Relaxed point defects in MgO2 (Pa-3)

Each is one defect in a periodic cell, named by the atoms that it adds and removes. Nearby atoms may have rearranged, and its site needn't be the most stable one. Unless it was free, the lattice is the bulk crystal's, which may come from another functional.

O in place of one Mg atom (Mg31O65, charge -1, atomic moments summing to 0.9 μB), loosely relaxed in r2SCAN:
96
Lattice="9.6684 0 0 0 9.6684 0 0 0 9.6684" pbc="T T T"
Mg 4.774 0.012 0.002
Mg 2.396 2.372 0.004
Mg 2.437 7.272 0.018
O 8.411 8.773 0.148
O 2.867 4.369 0.445
O 7.671 4.415 0.415
O 9.295 6.673 0.412
O 4.438 6.82 0.43
O 7.664 0.108 0.519
O 4.414 2.006 0.451
O 9.196 2.181 0.452
O 2.896 9.202 0.471
O 6.826 6.837 1.945
O 2.009 1.996 2.003
O 6.803 2.021 2.006
O 0.446 4.413 2
O 5.28 4.415 1.986
O 2.006 6.823 1.992
O 5.309 9.249 1.992
O 0.482 9.214 2.212
Mg 2.402 0.009 2.404
Mg 0.013 2.387 2.387
Mg 4.83 2.434 2.424
Mg 2.42 4.837 2.414
Mg 7.27 4.835 2.407
Mg 0.004 7.288 2.378
Mg 4.846 7.264 2.409
Mg 7.25 0.058 2.561
O 4.412 5.281 2.847
O 9.241 5.288 2.847
O 7.674 7.706 2.823
O 4.422 0.434 2.853
O 9.209 0.457 2.914
O 2.866 2.866 2.869
O 7.688 2.865 2.87
O 2.877 7.684 2.857
O 2.019 0.445 4.426
O 0.441 2.856 4.377
O 5.278 2.851 4.408
O 1.996 5.273 4.402
O 6.812 5.265 4.379
O 0.414 7.657 4.398
O 5.271 7.683 4.394
O 6.789 0.449 4.463
Mg 0.027 0 4.833
Mg 2.413 2.421 4.842
Mg 0.011 4.827 4.819
Mg 4.832 4.833 4.83
Mg 7.258 7.233 4.816
Mg 2.405 7.263 4.828
Mg 7.273 2.428 4.85
Mg 4.811 9.667 4.853
O 7.686 4.407 5.241
O 7.68 9.208 5.247
O 4.404 1.991 5.269
O 9.256 2.004 5.269
O 2.856 4.406 5.269
O 4.4 6.82 5.255
O 9.225 6.793 5.274
O 2.858 9.23 5.296
O 2.001 1.981 6.818
O 6.806 1.986 6.805
O 0.435 4.383 6.797
O 5.259 4.388 6.808
O 1.996 6.806 6.809
O 6.796 6.775 6.772
O 0.425 9.203 6.785
O 5.294 9.218 6.811
Mg 7.252 4.808 7.216
Mg 4.837 7.249 7.244
Mg 9.662 7.244 7.24
Mg 7.279 9.65 7.225
Mg 0.018 2.382 7.277
Mg 4.827 2.4 7.262
Mg 2.409 4.828 7.26
Mg 2.37 9.652 7.295
O 9.192 0.456 7.509
O 7.653 7.633 7.647
O 4.407 0.405 7.667
O 7.682 2.846 7.661
O 2.858 2.855 7.684
O 9.224 5.233 7.663
O 4.404 5.264 7.673
O 2.858 7.667 7.684
O 2.142 0.441 9.226
O 6.691 0.539 9.161
O 0.471 2.87 9.203
O 5.258 2.873 9.238
O 6.782 5.223 9.192
O 0.49 7.404 9.195
O 5.311 7.69 9.241
O 2.027 5.261 9.251
Mg 7.261 2.474 9.649
Mg 7.276 7.099 9.599
Mg 0.038 4.754 9.65
Mg 4.81 4.824 9.666

O in place of one Mg atom (Mg31O65, charge -3, atomic moments summing to 2.6 μB), loosely relaxed in r2SCAN:
96
Lattice="9.6684 0 0 0 9.6684 0 0 0 9.6684" pbc="T T T"
Mg 4.878 0.005 0.001
Mg 2.41 2.414 0.012
Mg 0.001 4.817 0.01
O 4.426 2.005 0.448
O 2.892 4.367 0.448
O 7.64 4.408 0.412
O 9.217 6.743 0.443
O 4.396 6.812 0.422
O 2.961 9.237 0.429
O 0.232 9.504 0.424
O 9.198 2.236 0.5
O 7.432 9.192 0.491
O 0.634 9.033 1.52
O 1.993 1.988 1.995
O 6.789 2.036 1.98
O 0.448 4.403 2.009
O 5.257 4.412 1.984
O 2.048 6.78 1.961
O 6.81 6.806 1.964
O 5.299 9.277 2.018
Mg 2.422 0.004 2.42
Mg 4.84 2.416 2.431
Mg 2.42 4.821 2.42
Mg 7.247 4.856 2.404
Mg 0.003 7.224 2.417
Mg 4.866 7.278 2.395
Mg 7.351 0.069 2.45
Mg 9.621 2.38 2.469
O 4.399 5.282 2.85
O 2.911 7.684 2.783
O 7.683 7.677 2.821
O 4.382 0.44 2.868
O 2.863 2.851 2.861
O 7.604 2.933 2.854
O 9.234 5.264 2.859
O 9.094 0.629 3.022
O 0.609 7.89 4.134
O 6.731 0.424 4.444
O 2.042 0.487 4.396
O 0.438 2.92 4.438
O 5.265 2.851 4.412
O 1.991 5.273 4.402
O 6.784 5.253 4.395
O 5.269 7.67 4.394
Mg 9.639 0 4.749
Mg 2.392 2.437 4.85
Mg 7.301 2.356 4.809
Mg 4.828 4.84 4.833
Mg 7.301 7.239 4.844
Mg 2.344 7.297 4.784
Mg 4.816 9.663 4.846
Mg 9.632 4.875 4.87
O 7.616 4.346 5.249
O 4.367 6.824 5.244
O 4.385 2.001 5.278
O 9.274 2.064 5.345
O 2.856 4.411 5.272
O 7.621 9.225 5.275
O 2.868 9.26 5.267
O 9.08 6.661 5.4
O 0.429 9.225 6.734
O 2.002 1.993 6.837
O 6.799 1.982 6.814
O 0.434 4.367 6.84
O 5.252 4.4 6.818
O 1.99 6.815 6.785
O 6.748 6.807 6.837
O 5.281 9.229 6.811
Mg 7.256 4.841 7.225
Mg 9.62 7.242 7.182
Mg 4.806 7.263 7.235
Mg 2.361 9.652 7.246
Mg 0.003 2.384 7.312
Mg 4.832 2.398 7.258
Mg 2.387 4.844 7.261
Mg 7.285 9.664 7.264
O 9.208 0.45 7.538
O 4.39 0.412 7.663
O 2.866 2.872 7.689
O 7.656 2.855 7.68
O 9.206 5.184 7.712
O 4.38 5.265 7.677
O 2.838 7.677 7.672
O 7.635 7.67 7.681
O 0.481 7.315 9.11
O 2.266 0.487 9.183
O 6.78 0.459 9.209
O 0.472 2.902 9.236
O 5.278 2.862 9.233
O 6.794 5.292 9.213
O 5.251 7.665 9.208
O 2.027 5.254 9.269
Mg 7.278 2.396 9.666
Mg 4.84 4.838 9.661
Mg 2.402 7.275 9.667
Mg 7.272 7.267 9.653
